Relaxed crystal structures

Ba2CeAg2S5 (C2/m), relaxed in r2SCAN+rVV10:
{"group": "C2/m", "cell": {"a": 13.865, "b": 4.207, "c": 9.834, "beta": 118.59}, "sites": [["Ag", "4i", 0.4236, 0, 0.6845], ["Ba", "4i", 0.1681, 0, 0.7189], ["Ce", "2a", 0, 0, 0], ["S", "2d", 0, 0.5, 0.5], ["S", "4i", 0.1668, 0, 0.2942], ["S", "4i", 0.3897, 0, 0.057]]}

BaAg4S3 (Cmcm), relaxed in r2SCAN+rVV10:
{"group": "Cmcm", "cell": {"a": 4.378, "b": 13.859, "c": 11.452}, "sites": [["Ag", "4a", 0, 0, 0], ["Ag", "4c", 0, 0.022, 0.25], ["Ag", "8f", 0, 0.3676, 0.0375], ["Ba", "4c", 0, 0.7511, 0.25], ["S", "4c", 0, 0.4221, 0.25], ["S", "8f", 0, 0.16, 0.0797]]}

Ba2Ag10S7 (P1), relaxed in r2SCAN:
{"group": "P1", "cell": {"a": 10.509, "b": 10.656, "c": 4.299, "alpha": 88.23, "beta": 91.62, "gamma": 120.72}, "sites": [["Ba", "1a", 0.6667, 0.3333, 0], ["Ba", "1a", 0.3474, 0.6797, 0.4924], ["S", "1a", -0.0274, -0.0487, 0.0244], ["S", "1a", 0.4241, 0.2959, 0.5084], ["S", "1a", 0.6913, 0.1161, 0.4999], ["S", "1a", 0.8754, 0.5645, 0.5024], ["S", "1a", 0.1241, 0.4536, 0.005], ["S", "1a", 0.5734, 0.6843, -0.0022], ["S", "1a", 0.3134, 0.8791, -0.0483], ["Ag", "1a", 0.3588, 0.4107, 0.0348], ["Ag", "1a", 0.6331, 0.954, 1.0105], ["Ag", "1a", 0.0441, 0.6707, 0.0232], ["Ag", "1a", 0.3605, 0.0308, 0.4117], ["Ag", "1a", 0.9563, 0.338, 0.5117], ["Ag", "1a", 0.6919, 0.66, 0.5091], ["Ag", "1a", 0.233, 0.1135, 0.8608], ["Ag", "1a", 1.0329, 0.1997, 0.0377], ["Ag", "1a", 0.8417, 0.989, 0.5255], ["Ag", "1a", 0.0282, 0.845, 0.521]]}

BaAg4S3 (R-3c), relaxed in r2SCAN+rVV10:
{"group": "R-3c", "cell": {"a": 7.617, "c": 23.241}, "sites": [["Ba", "6b", 0, 0, 0], ["S", "18e", 0.353, 0, 0.25], ["Ag", "6a", 0, 0, 0.25], ["Ag", "18d", 0.5, 0, 0]]}

BaAg4S3 (R-3m), relaxed in r2SCAN+rVV10:
{"group": "R-3m", "cell": {"a": 4.352, "c": 32.259}, "sites": [["Ag", "6c", 0, 0, 0.1943], ["Ag", "6c", 0, 0, 0.4169], ["Ba", "3a", 0, 0, 0], ["S", "3b", 0, 0, 0.5], ["S", "6c", 0, 0, 0.2761]]}

BaAg4S3 (P1), relaxed in r2SCAN+rVV10:
{"group": "P1", "cell": {"a": 7.755, "b": 4.222, "c": 11.515, "alpha": 82.05, "beta": 73.03, "gamma": 94.21}, "sites": [["Ba", "1a", 0.833, 0.03, 0], ["Ba", "1a", 0.3166, 0.5345, 0.0255], ["S", "1a", 0.4443, 0.9817, 0.1777], ["S", "1a", 0.9114, 0.4794, 0.1823], ["S", "1a", 0.0924, 0.6164, 0.8315], ["S", "1a", 0.575, 0.1543, 0.8347], ["S", "1a", -0.0436, 0.0162, 0.5364], ["S", "1a", 0.4989, 0.716, 0.493], ["Ag", "1a", 0.227, 0.3673, 0.522], ["Ag", "1a", 0.7168, 0.3355, 0.5053], ["Ag", "1a", 0.8355, 0.9239, 0.317], ["Ag", "1a", 0.5503, 0.743, 0.6971], ["Ag", "1a", 0.1873, -0.0514, 0.3532], ["Ag", "1a", 0.2786, 0.1705, 0.7579], ["Ag", "1a", 0.5475, 0.434, 0.2848], ["Ag", "1a", 0.8883, 0.4966, 0.6999]]}

BaAg4S3 (P-1), relaxed in r2SCAN+rVV10:
{"group": "P-1", "cell": {"a": 7.846, "b": 4.282, "c": 11.112, "alpha": 90.54, "beta": 76.9, "gamma": 92.12}, "sites": [["Ba", "1a", 0, 0, 0], ["Ba", "1e", 0.5, 0.5, 0], ["Ag", "1b", 0, 0, 0.5], ["Ag", "1f", 0.5, 0, 0.5], ["S", "2i", 0.1344, 0.5003, 0.1597], ["S", "2i", 0.6092, 0.0184, 0.1744], ["S", "2i", 0.2718, 0.3257, 0.4651], ["Ag", "2i", 0.5613, 0.5276, 0.3025], ["Ag", "2i", 0.9096, 0.5268, 0.3406], ["Ag", "2i", 0.2563, 0.9856, 0.2583]]}

Ba2Ag6S5 (P-1), relaxed in r2SCAN+rVV10:
{"group": "P-1", "cell": {"a": 7.654, "b": 8.674, "c": 18.291, "alpha": 101.24, "beta": 95.92, "gamma": 91.72}, "sites": [["Ag", "2i", 0.0341, 0.4224, 0.4234], ["Ag", "2i", 0.0321, 0.1761, 0.5049], ["Ag", "2i", 0.2017, 0.9815, 0.3719], ["Ag", "2i", 0.2214, 0.3587, 0.6489], ["Ag", "2i", 0.2418, 0.8619, 0.6458], ["Ag", "2i", 0.3078, 0.6582, 0.5077], ["Ag", "2i", 0.3894, 0.3993, 0.3769], ["Ag", "2i", 0.5151, 0.8402, 0.4119], ["Ag", "2i", 0.3458, 0.0196, 0.0491], ["Ag", "2i", 0.3487, 0.5236, 0.0492], ["Ag", "2i", 0.8475, 0.2747, 0.0504], ["Ag", "2i", 0.85, 0.7722, 0.0516], ["Ba", "2i", 0.0521, 0.082, 0.2008], ["Ba", "2i", 0.0563, 0.5844, 0.2049], ["Ba", "2i", 0.5421, 0.3256, 0.1965], ["Ba", "2i", 0.5511, 0.8296, 0.2022], ["S", "2i", 0.0933, 0.1255, 0.6949], ["S", "2i", 0.112, 0.6336, 0.7025], ["S", "2i", 0.2761, 0.938, 0.5077], ["S", "2i", 0.2905, 0.3755, 0.5084], ["S", "2i", 0.4133, 0.1196, 0.3058], ["S", "2i", 0.4202, 0.6157, 0.3052], ["S", "2i", 0.6924, 0.0375, 0.0979], ["S", "2i", 0.6941, 0.5402, 0.0991], ["S", "2i", 0.1871, 0.2913, 0.0969], ["S", "2i", 0.1932, 0.7901, 0.0993]]}

Ba2Ag6S5 (P-1), relaxed in r2SCAN:
{"group": "P-1", "cell": {"a": 7.736, "b": 8.722, "c": 18.409, "alpha": 100.98, "beta": 95.83, "gamma": 91.78}, "sites": [["Ag", "2i", 0.052, 0.3786, 0.4121], ["Ag", "2i", 0.0364, 0.1717, 0.5134], ["Ag", "2i", 0.1993, 0.9824, 0.3724], ["Ag", "2i", 0.2276, 0.3611, 0.6507], ["Ag", "2i", 0.2526, 0.8667, 0.6472], ["Ag", "2i", 0.2851, 0.6548, 0.5078], ["Ag", "2i", 0.4098, 0.3958, 0.3793], ["Ag", "2i", 0.5069, 0.8327, 0.4146], ["Ag", "2i", 0.3449, 0.0169, 0.0484], ["Ag", "2i", 0.348, 0.5232, 0.0486], ["Ag", "2i", 0.8487, 0.2751, 0.0499], ["Ag", "2i", 0.8499, 0.7715, 0.0511], ["Ba", "2i", 0.0495, 0.0807, 0.2003], ["Ba", "2i", 0.0563, 0.5834, 0.2055], ["Ba", "2i", 0.54, 0.3233, 0.195], ["Ba", "2i", 0.5504, 0.8275, 0.2018], ["S", "2i", 0.0949, 0.1268, 0.695], ["S", "2i", 0.1186, 0.6355, 0.7038], ["S", "2i", 0.2766, 0.9354, 0.5081], ["S", "2i", 0.2865, 0.3764, 0.509], ["S", "2i", 0.4093, 0.1164, 0.304], ["S", "2i", 0.4219, 0.612, 0.3048], ["S", "2i", 0.6919, 0.0363, 0.0974], ["S", "2i", 0.6943, 0.5395, 0.0988], ["S", "2i", 0.186, 0.2911, 0.0969], ["S", "2i", 0.1927, 0.7893, 0.0996]]}

BaAg4S3 (P1), relaxed in r2SCAN+rVV10:
{"group": "P1", "cell": {"a": 9.17, "b": 11.479, "c": 11.567, "alpha": 66.23, "beta": 81.27, "gamma": 89.81}, "sites": [["Ag", "1a", 0, 0, 0], ["Ag", "1a", -0.0009, 0.5742, 0.5099], ["Ag", "1a", 0.0111, 0.7536, 0.6544], ["Ag", "1a", 0.0787, 0.8958, 0.8095], ["Ag", "1a", 0.0988, 0.6496, 0.0389], ["Ag", "1a", 0.1586, 0.0406, 0.2543], ["Ag", "1a", 0.1835, 0.5675, 0.8347], ["Ag", "1a", 0.2669, 0.7853, 0.1653], ["Ag", "1a", 0.3309, 0.0305, 0.5935], ["Ag", "1a", 0.3324, 0.651, 0.4214], ["Ag", "1a", 0.3613, 0.9973, 0.9059], ["Ag", "1a", 0.3682, 0.7906, 0.8116], ["Ag", "1a", 0.4337, 0.5316, 0.1727], ["Ag", "1a", 0.4493, 0.6244, 0.663], ["Ag", "1a", 0.4685, 0.9179, 0.341], ["Ag", "1a", 0.6139, 0.9234, 0.0318], ["Ag", "1a", 0.6159, 0.5284, 0.4922], ["Ag", "1a", 0.7025, 0.6572, 0.9202], ["Ag", "1a", 0.7144, 0.7718, 0.4979], ["Ag", "1a", 0.7818, 0.5568, 0.7353], ["Ag", "1a", 0.784, 0.9838, 0.2541], ["Ag", "1a", 0.8189, 0.55, 0.208], ["Ag", "1a", 0.9163, 0.0065, 0.5698], ["Ag", "1a", 0.9469, 0.7638, 0.2287], ["Ba", "1a", 0.134, 0.3054, 0.3642], ["Ba", "1a", 0.2915, 0.2968, 0.7023], ["Ba", "1a", 0.4701, 0.269, 0.0469], ["Ba", "1a", 0.6278, 0.2478, 0.3947], ["Ba", "1a", 0.7928, 0.239, 0.7229], ["Ba", "1a", 0.9594, 0.3022, 0.0424], ["S", "1a", 0.0224, 0.4497, 0.7463], ["S", "1a", 0.0758, 0.1203, 0.6526], ["S", "1a", 0.1213, 0.7916, 0.3591], ["S", "1a", 0.2124, 0.1276, 0.0032], ["S", "1a", 0.2284, 0.4596, 0.0661], ["S", "1a", 0.28, 0.7909, 0.6237], ["S", "1a", 0.3695, 0.1131, 0.3412], ["S", "1a", 0.3946, 0.4439, 0.4135], ["S", "1a", 0.4585, 0.7672, 0.0055], ["S", "1a", 0.5253, 0.104, 0.6857], ["S", "1a", 0.5573, 0.424, 0.7504], ["S", "1a", 0.6408, 0.7661, 0.3083], ["S", "1a", 0.685, 0.4438, 0.0998], ["S", "1a", 0.7455, 0.1118, 0.0171], ["S", "1a", 0.75, 0.8029, 0.686], ["S", "1a", 0.8577, 0.435, 0.4323], ["S", "1a", 0.8947, 0.7866, 0.0115], ["S", "1a", 0.9114, 0.1192, 0.3328]]}

BaAg4S3 (P-1), relaxed in r2SCAN+rVV10:
{"group": "P-1", "cell": {"a": 9.315, "b": 11.339, "c": 10.94, "alpha": 83.23, "beta": 75.56, "gamma": 82.21}, "sites": [["Ba", "2i", 0.2473, 0.5005, 0.5198], ["Ba", "2i", 0.3949, 0.8344, 0.5228], ["Ba", "2i", 0.9305, 0.8235, 0.4827], ["S", "2i", 0.0672, 0.9287, 0.6766], ["S", "2i", 0.3003, 0.2446, 0.6608], ["S", "2i", 0.4546, 0.5896, 0.6642], ["S", "2i", 0.6259, 0.9198, 0.6426], ["S", "2i", 0.7498, 0.264, 0.6719], ["S", "2i", 0.9161, 0.5911, 0.6616], ["S", "2i", 0.2536, 0.9825, 1.0147], ["S", "2i", 0.0993, 0.6892, -0.0178], ["S", "2i", 0.3974, 0.3717, 1.0052], ["Ag", "1a", 0, 0, 0], ["Ag", "1c", 0, 0.5, 0], ["Ag", "2i", 0.3062, 0.1825, 0.0223], ["Ag", "2i", -0.0122, 0.728, 0.792], ["Ag", "2i", 0.1149, 0.2869, 0.847], ["Ag", "2i", 0.2129, 0.047, 0.7694], ["Ag", "2i", 0.3686, 0.6023, 0.9062], ["Ag", "2i", 0.4581, 0.3696, 0.7494], ["Ag", "2i", 0.4641, 0.9271, 0.8469], ["Ag", "2i", 0.6468, 0.6985, 0.7489], ["Ag", "2i", 0.6245, 0.2285, 0.9161], ["Ag", "2i", 0.7901, 1.0301, 0.7353], ["Ag", "2i", 0.8369, 0.4088, 0.8034]]}

Ba3Ag4S5 (P-1), relaxed in r2SCAN+rVV10:
{"group": "P-1", "cell": {"a": 7.8, "b": 8.793, "c": 17.968, "alpha": 88.21, "beta": 88.53, "gamma": 92.05}, "sites": [["Ag", "2i", 0.0667, 0.4491, 0.4229], ["Ag", "2i", 0.0341, 0.1683, 0.504], ["Ag", "2i", 0.2543, 0.0446, 0.3728], ["Ag", "2i", 0.1712, 0.2787, 0.6466], ["Ag", "2i", 0.1919, 0.7872, 0.6436], ["Ag", "2i", 0.2975, 0.6543, 0.5068], ["Ag", "2i", 0.4353, 0.4622, 0.381], ["Ag", "2i", 0.5447, 0.8804, 0.4172], ["Ba", "1a", 0, 0, 0], ["Ba", "1c", 0, 0.5, 0], ["Ba", "2i", 0.499, 0.248, 0.9994], ["Ba", "2i", 0.1508, 0.2338, 0.2086], ["Ba", "2i", 0.1552, 0.7336, 0.2125], ["Ba", "2i", 0.6427, 0.477, 0.2029], ["Ba", "2i", 0.6507, 0.9782, 0.2096], ["S", "2i", 0.0258, 0.0251, 0.6892], ["S", "2i", 0.049, 0.5282, 0.6983], ["S", "2i", 0.2713, 0.9318, 0.5074], ["S", "2i", 0.2846, 0.3739, 0.5097], ["S", "2i", 0.4808, 0.219, 0.3103], ["S", "2i", 0.4879, 0.7123, 0.31], ["S", "2i", 0.825, 0.2371, 0.1035], ["S", "2i", 0.8274, 0.7404, 0.1048], ["S", "2i", 0.3208, 0.4922, 0.103], ["S", "2i", 0.3254, 0.9908, 0.1056]]}

BaNdAgS3 (Cmcm), relaxed in r2SCAN+rVV10:
{"group": "Cmcm", "cell": {"a": 4.184, "b": 13.7, "c": 10.534}, "sites": [["Ba", "4c", 0, 0.7471, 0.25], ["Nd", "4a", 0, 0, 0], ["Ag", "4c", 0, 0.4707, 0.25], ["S", "8f", 0, 0.3623, 0.0572], ["S", "4c", 0, 0.0791, 0.25]]}

Ba3Ag4S5 (R-3m), relaxed in r2SCAN+rVV10:
{"group": "R-3m", "cell": {"a": 4.382, "c": 54.331}, "sites": [["Ba", "3a", 0, 0, 0], ["Ba", "6c", 0, 0, 0.1318], ["S", "3b", 0, 0, 0.5], ["S", "6c", 0, 0, 0.3671], ["S", "6c", 0, 0, 0.7648], ["Ag", "6c", 0, 0, 0.7161], ["Ag", "6c", 0, 0, 0.4158]]}

Ba3Ag4S5 (P63/mmc), relaxed in r2SCAN+rVV10:
{"group": "P6_3/mmc", "cell": {"a": 4.362, "c": 36.527}, "sites": [["S", "2a", 0, 0, 0], ["Ba", "4f", "1/3", "2/3", 0.052], ["S", "4f", "1/3", "2/3", 0.6025], ["Ag", "4e", 0, 0, 0.1259], ["Ag", "4f", "1/3", "2/3", 0.6751], ["S", "4e", 0, 0, 0.1984], ["Ba", "2c", "1/3", "2/3", 0.25]]}
